Relaxed structures: I4/mmm Ba3In2O6(001) on P-4m2 AlInP2(100) [zincblende (110)]

4 cells of Ba3In2O6(001) on 3 of AlInP2(100), with [010] along [010]; the film is strained by +1.8% and −4.6% in the plane and +1.6% along its normal. The learned potential PET-MAD placed the film on the substrate, for up to three pairs of terminations. DFT then relaxed up to 6 Å on each side of the interface, with the rest of the substrate held and the rest of the film rigid, and the same atoms of each slab alone.

The interface (15 Al, 36 Ba, 39 In, 72 O and 30 P atoms), relaxed in r2SCAN+rVV10:
192
Lattice="3.9996 0 0 0 17.0639 0 0 0 64.8" pbc="T T F"
P 1.995 3.938 6.886
P 1.995 9.625 6.886
P 1.995 15.313 6.886
In 3.994 5.266 7.468
In 3.994 10.954 7.468
In 3.994 16.642 7.468
P 0 1.528 9.024
Al 2.001 2.82 8.974
P 0 7.216 9.024
Al 2.001 8.508 8.974
P 0 12.904 9.024
Al 2.001 14.196 8.974
P 2.001 4.105 11.017
P 2.001 9.793 11.017
P 2.001 15.481 11.017
In 0.002 5.67 11.064
In 0.002 11.358 11.064
In 0.002 17.046 11.064
P 0 1.55 13.032
Al 2 2.844 13.032
P 0 7.238 13.032
Al 2 8.532 13.032
P 0 12.925 13.032
Al 2 14.22 13.032
In 0 0 15.032
P 2 4.138 15.032
In 0 5.688 15.032
P 2 9.826 15.032
In 0 11.376 15.032
P 2 15.514 15.032
P 0 1.55 17.032
Al 2 2.844 17.032
P 0 7.238 17.032
Al 2 8.532 17.032
P 0 12.925 17.032
Al 2 14.22 17.032
In 0 0 19.031
P 2 4.138 19.031
In 0 5.688 19.031
P 2 9.826 19.031
In 0 11.376 19.031
P 2 15.514 19.031
Al 1.997 2.825 20.975
P 3.998 7.299 20.962
P 0 12.944 21.027
P 3.997 1.501 21.068
Al 1.998 8.579 21.083
Al 2 14.229 21.102
P 1.996 4.314 22.836
In 3.999 11.295 22.944
In 3.996 5.857 23.006
In 3.994 16.922 23.022
P 1.999 9.788 23.141
P 1.994 15.39 23.285
Al 1.994 2.614 24.345
P 3.994 1.597 24.965
P 3.994 7.314 24.995
P 3.996 12.662 25.025
Al 1.995 8.514 25.294
Al 1.996 13.767 25.288
O 1.994 9.095 27.034
O 1.995 14.332 26.983
Ba 3.995 16.151 27.054
O 1.995 0.693 27.609
Ba 3.994 11.036 27.625
O 1.994 4.668 27.686
Ba 3.994 6.497 27.838
Ba 3.994 2.69 27.945
In 1.994 13.608 29.015
In 1.994 9.017 29.259
O 1.994 11.195 29.393
O 3.994 13.198 29.48
In 1.994 0.475 29.64
In 1.994 4.74 29.742
O 1.994 6.961 29.758
O 3.994 9.102 29.872
O 1.994 2.643 29.994
O 1.994 15.434 30
O 3.994 0.556 30.156
O 3.994 4.848 30.252
Ba 3.994 11.276 31.554
Ba 3.994 15.44 31.709
Ba 3.994 2.646 31.817
Ba 3.994 7.011 31.751
O 3.994 0.555 33.414
O 3.994 4.821 33.414
O 3.994 9.087 33.414
O 3.994 13.353 33.414
O 1.994 2.687 33.66
O 1.994 6.953 33.66
O 1.994 11.219 33.66
O 1.994 15.485 33.66
In 1.994 0.554 33.966
In 1.994 4.82 33.966
In 1.994 9.086 33.966
In 1.994 13.352 33.966
Ba 3.994 2.687 35.736
Ba 3.994 6.953 35.736
Ba 3.994 11.219 35.736
Ba 3.994 15.485 35.736
O 1.993 0.553 36.059
O 1.993 4.819 36.059
O 1.993 9.085 36.059
O 1.993 13.351 36.059
O 3.993 2.687 38.309
O 3.993 6.953 38.309
O 3.993 11.219 38.309
O 3.993 15.485 38.309
Ba 1.994 0.554 38.633
Ba 1.994 4.82 38.633
Ba 1.994 9.086 38.633
Ba 1.994 13.352 38.633
In 3.994 2.687 40.402
In 3.994 6.953 40.402
In 3.994 11.219 40.402
In 3.994 15.485 40.402
O 3.994 0.554 40.71
O 3.994 4.82 40.71
O 3.994 9.086 40.71
O 3.994 13.352 40.71
O 1.994 2.688 40.952
O 1.994 6.954 40.952
O 1.994 11.22 40.952
O 1.994 15.486 40.952
Ba 1.995 0.555 42.655
Ba 1.995 4.821 42.655
Ba 1.995 9.087 42.655
Ba 1.995 13.353 42.655
O 1.994 2.688 44.357
O 1.994 6.954 44.357
O 1.994 11.22 44.357
O 1.994 15.486 44.357
O 3.994 0.554 44.603
O 3.994 4.82 44.603
O 3.994 9.086 44.603
O 3.994 13.352 44.603
In 3.994 2.687 44.909
In 3.994 6.953 44.909
In 3.994 11.219 44.909
In 3.994 15.485 44.909
Ba 1.994 0.554 46.679
Ba 1.994 4.82 46.679
Ba 1.994 9.086 46.679
Ba 1.994 13.352 46.679
O 3.993 2.686 47.002
O 3.993 6.952 47.002
O 3.993 11.219 47.002
O 3.993 15.484 47.002
O 1.994 0.554 49.252
O 1.994 4.82 49.252
O 1.994 9.086 49.252
O 1.994 13.352 49.252
Ba 3.994 2.687 49.575
Ba 3.994 6.953 49.575
Ba 3.994 11.219 49.575
Ba 3.994 15.485 49.575
In 1.994 0.554 51.345
In 1.994 4.82 51.345
In 1.994 9.086 51.345
In 1.994 13.352 51.345
O 1.994 2.687 51.653
O 1.994 6.953 51.653
O 1.994 11.219 51.653
O 1.994 15.485 51.653
O 3.994 0.555 51.895
O 3.994 4.821 51.895
O 3.994 9.087 51.895
O 3.994 13.353 51.895
Ba 3.994 2.687 53.605
Ba 3.994 6.953 53.605
Ba 3.994 11.219 53.605
Ba 3.994 15.485 53.605
O 3.994 0.553 55.264
O 3.994 4.819 55.264
O 3.994 9.085 55.264
O 3.994 13.351 55.264
O 1.994 2.686 55.604
O 1.994 6.952 55.604
O 1.994 11.218 55.604
O 1.994 15.484 55.604
In 1.994 0.554 55.87
In 1.994 4.82 55.87
In 1.994 9.086 55.87
In 1.994 13.352 55.87
Ba 3.996 2.683 57.649
Ba 3.996 6.949 57.649
Ba 3.996 11.215 57.649
Ba 3.996 15.481 57.649
O 1.99 0.556 57.938
O 1.99 4.822 57.938
O 1.99 9.088 57.938
O 1.99 13.354 57.938

The strained slab of I4/mmm Ba3In2O6(001) alone (36 Ba, 24 In and 72 O atoms), relaxed in r2SCAN+rVV10:
132
Lattice="3.9996 0 0 0 17.0639 0 0 0 44.8" pbc="T T F"
O 1.983 0.615 7.122
O 1.98 4.877 7.118
O 1.979 9.144 7.116
O 1.98 13.402 7.117
Ba 3.999 2.676 7.408
Ba 3.999 6.942 7.404
Ba 3.998 11.214 7.398
Ba 3.997 15.482 7.408
In 1.993 0.576 9.191
In 1.993 4.841 9.187
In 1.993 9.107 9.184
In 1.992 13.371 9.186
O 1.993 6.977 9.447
O 1.993 11.243 9.449
O 1.993 15.509 9.443
O 1.993 2.711 9.453
O 3.992 0.582 9.793
O 3.993 4.85 9.793
O 3.992 9.115 9.795
O 3.991 13.382 9.794
Ba 3.993 2.716 11.454
Ba 3.993 6.982 11.452
Ba 3.992 11.244 11.451
Ba 3.993 15.508 11.455
O 3.992 0.581 13.161
O 3.992 4.847 13.161
O 3.992 9.113 13.161
O 3.992 13.379 13.161
O 1.992 2.714 13.406
O 1.992 6.98 13.406
O 1.992 11.246 13.406
O 1.992 15.512 13.406
In 1.992 0.581 13.712
In 1.992 4.847 13.712
In 1.992 9.113 13.712
In 1.992 13.379 13.712
Ba 3.992 2.714 15.482
Ba 3.992 6.98 15.482
Ba 3.992 11.246 15.482
Ba 3.992 15.512 15.482
O 1.991 0.58 15.805
O 1.991 4.846 15.805
O 1.991 9.112 15.805
O 1.991 13.378 15.805
O 3.991 2.714 18.055
O 3.991 6.98 18.055
O 3.991 11.246 18.055
O 3.991 15.512 18.055
Ba 1.992 0.581 18.379
Ba 1.992 4.847 18.379
Ba 1.992 9.113 18.379
Ba 1.992 13.379 18.379
In 3.992 2.714 20.148
In 3.992 6.98 20.148
In 3.992 11.246 20.148
In 3.992 15.512 20.148
O 3.992 0.581 20.456
O 3.992 4.847 20.456
O 3.992 9.113 20.456
O 3.992 13.379 20.456
O 1.992 2.714 20.699
O 1.992 6.98 20.699
O 1.992 11.246 20.699
O 1.992 15.512 20.699
Ba 1.993 0.581 22.402
Ba 1.993 4.847 22.402
Ba 1.993 9.113 22.402
Ba 1.993 13.379 22.402
O 1.992 2.714 24.104
O 1.992 6.98 24.104
O 1.992 11.246 24.104
O 1.992 15.512 24.104
O 3.992 0.581 24.349
O 3.992 4.847 24.349
O 3.992 9.113 24.349
O 3.992 13.379 24.349
In 3.992 2.714 24.655
In 3.992 6.98 24.655
In 3.992 11.246 24.655
In 3.992 15.512 24.655
Ba 1.992 0.581 26.425
Ba 1.992 4.847 26.425
Ba 1.992 9.113 26.425
Ba 1.992 13.379 26.425
O 3.991 2.713 26.748
O 3.991 6.979 26.748
O 3.991 11.245 26.748
O 3.991 15.511 26.748
O 1.992 0.581 28.998
O 1.992 4.847 28.998
O 1.992 9.113 28.998
O 1.992 13.379 28.998
Ba 3.992 2.714 29.322
Ba 3.992 6.98 29.322
Ba 3.992 11.246 29.322
Ba 3.992 15.512 29.322
In 1.992 0.581 31.091
In 1.992 4.847 31.091
In 1.992 9.113 31.091
In 1.992 13.379 31.091
O 1.992 2.714 31.399
O 1.992 6.98 31.399
O 1.992 11.246 31.399
O 1.992 15.512 31.399
O 3.992 0.581 31.642
O 3.992 4.847 31.642
O 3.992 9.113 31.642
O 3.992 13.379 31.642
Ba 3.992 2.714 33.351
Ba 3.992 6.98 33.351
Ba 3.992 11.246 33.351
Ba 3.992 15.512 33.351
O 3.992 0.58 35.01
O 3.992 4.846 35.01
O 3.992 9.112 35.01
O 3.992 13.378 35.01
O 1.992 2.713 35.351
O 1.992 6.979 35.351
O 1.992 11.245 35.351
O 1.992 15.511 35.351
In 1.992 0.581 35.616
In 1.992 4.847 35.616
In 1.992 9.113 35.616
In 1.992 13.379 35.616
Ba 3.994 2.71 37.395
Ba 3.994 6.976 37.395
Ba 3.994 11.242 37.395
Ba 3.994 15.508 37.395
O 1.988 0.583 37.684
O 1.988 4.849 37.684
O 1.988 9.115 37.684
O 1.988 13.381 37.684

The interface (15 Al, 36 Ba, 39 In, 72 O and 30 P atoms), relaxed in r2SCAN+rVV10:
192
Lattice="3.9996 0 0 0 17.0639 0 0 0 64.8" pbc="T T F"
P 3.997 1.447 6.747
P 3.997 7.135 6.747
P 3.997 12.823 6.747
Al 1.998 2.474 7.421
Al 1.998 8.162 7.421
Al 1.998 13.85 7.421
In 0.002 0.021 8.872
In 0.002 5.709 8.872
In 0.002 11.397 8.872
P 2 4.163 9.04
P 2 9.851 9.04
P 2 15.539 9.04
P 0.001 1.526 10.959
Al 2.001 2.829 11.017
P 0.001 7.214 10.959
Al 2.001 8.517 11.017
P 0.001 12.902 10.959
Al 2.001 14.204 11.017
In 0 0 12.988
P 2 4.138 12.988
In 0 5.688 12.988
P 2 9.826 12.988
In 0 11.376 12.988
P 2 15.514 12.988
P 0 1.55 14.988
Al 2 2.844 14.988
P 0 7.238 14.988
Al 2 8.532 14.988
P 0 12.925 14.988
Al 2 14.22 14.988
In 0 0 16.988
P 2 4.138 16.988
In 0 5.688 16.988
P 2 9.826 16.988
In 0 11.376 16.988
P 2 15.514 16.988
P 0 1.55 18.988
Al 2 2.844 18.988
P 0 7.238 18.988
Al 2 8.532 18.988
P 0 12.925 18.988
Al 2 14.22 18.988
P 2.001 4.183 20.914
P 2.002 9.871 20.938
In 0.002 5.72 21.03
P 2.001 15.473 21.021
In 0.001 17.05 20.966
In 0.002 11.421 21.072
P 0.003 1.666 22.925
Al 2.003 2.98 22.931
Al 2.003 8.524 22.878
P 0.003 7.247 23.044
Al 2.003 14.169 23.051
P 0.003 12.858 23.226
In 0.004 16.818 24.466
P 2.004 4.179 24.902
P 2.003 9.595 24.913
P 2.004 15.478 25.032
In 0.005 5.683 25.096
In 0.004 11.006 25.116
O 0.007 6.31 27.271
O 0.007 11.332 27.272
Ba 2.008 13.169 27.635
O 0.01 1.94 27.735
Ba 2.01 8.32 27.73
O 0.008 15.03 27.749
Ba 2.011 3.851 27.897
Ba 2.009 16.992 27.965
In 0.01 10.741 29.315
In 0.01 6.295 29.42
O 0.01 8.497 29.5
In 0.011 2.025 29.791
In 0.01 14.88 29.789
O 0.011 4.228 29.873
O 2.01 10.522 29.929
O 0.011 12.743 29.991
O 2.01 6.407 30.052
O 0.011 17.006 30.109
O 2.01 2.13 30.317
O 2.01 14.878 30.302
Ba 2.011 8.522 31.752
Ba 2.011 12.701 31.826
Ba 2.011 4.264 31.864
Ba 2.011 17.005 31.936
O 2.011 2.089 33.545
O 2.011 6.355 33.545
O 2.011 10.621 33.545
O 2.011 14.887 33.545
O 0.011 4.222 33.791
O 0.011 8.488 33.791
O 0.011 12.753 33.791
O 0.011 17.02 33.791
In 0.011 2.089 34.097
In 0.011 6.355 34.097
In 0.011 10.621 34.097
In 0.011 14.887 34.097
Ba 2.011 4.221 35.867
Ba 2.011 8.487 35.867
Ba 2.011 12.753 35.867
Ba 2.011 17.019 35.867
O 0.011 2.088 36.19
O 0.011 6.354 36.19
O 0.011 10.62 36.19
O 0.011 14.886 36.19
O 2.011 4.221 38.44
O 2.011 8.488 38.44
O 2.011 12.753 38.44
O 2.011 17.019 38.44
Ba 0.012 2.089 38.764
Ba 0.012 6.355 38.764
Ba 0.012 10.621 38.764
Ba 0.012 14.887 38.764
In 2.011 4.222 40.533
In 2.011 8.488 40.533
In 2.011 12.754 40.533
In 2.011 17.02 40.533
O 2.011 2.089 40.841
O 2.011 6.355 40.841
O 2.011 10.621 40.841
O 2.011 14.887 40.841
O 0.011 4.222 41.084
O 0.011 8.488 41.084
O 0.011 12.754 41.084
O 0.011 17.02 41.084
Ba 0.012 2.089 42.786
Ba 0.012 6.355 42.786
Ba 0.012 10.621 42.786
Ba 0.012 14.887 42.786
O 0.011 4.222 44.488
O 0.011 8.488 44.488
O 0.011 12.754 44.488
O 0.011 17.02 44.488
O 2.011 2.089 44.734
O 2.011 6.355 44.734
O 2.011 10.621 44.734
O 2.011 14.886 44.734
In 2.011 4.222 45.04
In 2.011 8.488 45.04
In 2.011 12.754 45.04
In 2.011 17.02 45.04
Ba 0.012 2.088 46.81
Ba 0.012 6.354 46.81
Ba 0.012 10.62 46.81
Ba 0.012 14.886 46.81
O 2.01 4.221 47.133
O 2.01 8.487 47.133
O 2.01 12.753 47.133
O 2.01 17.019 47.133
O 0.011 2.088 49.383
O 0.011 6.354 49.383
O 0.011 10.62 49.383
O 0.011 14.886 49.383
Ba 2.011 4.222 49.707
Ba 2.011 8.488 49.707
Ba 2.011 12.754 49.707
Ba 2.011 17.02 49.707
In 0.011 2.089 51.476
In 0.011 6.355 51.476
In 0.011 10.621 51.476
In 0.011 14.887 51.476
O 0.011 4.222 51.784
O 0.011 8.488 51.784
O 0.011 12.754 51.784
O 0.011 17.02 51.784
O 2.011 2.089 52.026
O 2.011 6.355 52.026
O 2.011 10.621 52.026
O 2.011 14.887 52.026
Ba 2.011 4.221 53.736
Ba 2.011 8.487 53.736
Ba 2.011 12.753 53.736
Ba 2.011 17.019 53.736
O 2.011 2.088 55.395
O 2.011 6.354 55.395
O 2.011 10.62 55.395
O 2.011 14.886 55.395
O 0.012 4.22 55.735
O 0.012 8.486 55.735
O 0.012 12.752 55.735
O 0.012 17.018 55.735
In 0.011 2.088 56.001
In 0.011 6.354 56.001
In 0.011 10.62 56.001
In 0.011 14.886 56.001
Ba 2.013 4.217 57.78
Ba 2.013 8.483 57.78
Ba 2.013 12.749 57.78
Ba 2.013 17.015 57.78
O 0.007 2.091 58.069
O 0.007 6.357 58.069
O 0.007 10.623 58.069
O 0.007 14.889 58.069
